Relaxed crystal structures

Bi7Se9Br3 (P3), relaxed in r2SCAN+rVV10:
{"group": "P3", "cell": {"a": 12.735, "c": 4.18}, "sites": [["Bi", "1a", 0, 0, 0.42], ["Bi", "3d", 0.0811, 0.5957, 0.084], ["Bi", "3d", 0.9404, 0.2844, 0.5509], ["Se", "3d", 0.1638, 0.4994, 0.5856], ["Se", "3d", 0.8627, 0.3932, 0.0856], ["Se", "3d", 0.0471, 0.2017, 0.0857], ["Br", "3d", -0.0328, 0.6778, 0.5917]]}

LaBi6Se9Br3 (P-6), no spin, relaxed in r2SCAN+rVV10:
{"group": "P-6", "cell": {"a": 12.19, "c": 4.209}, "sites": [["La", "1a", 0, 0, 0], ["Bi", "3j", 0.0923, 0.4274, 0], ["Bi", "3k", 0.4291, 0.3192, 0.5], ["Se", "3j", 0.0129, 0.7438, 0], ["Se", "3j", 0.513, 0.1523, 0], ["Se", "3k", 0.1342, 0.5955, 0.5], ["Br", "3k", 0.1858, 0.0027, 0.5]]}

Bi3Se4Br (P21/m), relaxed in r2SCAN+rVV10:
{"group": "P2_1/m", "cell": {"a": 10.662, "b": 4.092, "c": 11.556, "beta": 110.51}, "sites": [["Bi", "2e", 0.0257, 0.25, 0.6848], ["Bi", "2e", 0.1898, 0.75, 0.0202], ["Bi", "2e", 0.5948, 0.75, 0.3984], ["Se", "2e", 0.1517, 0.75, 0.5997], ["Se", "2e", 0.2643, 0.25, 0.8882], ["Se", "2e", 0.939, 0.75, 0.8466], ["Se", "2e", 0.3431, 0.75, 0.4167], ["Br", "2e", 0.4605, 0.25, 0.2017]]}
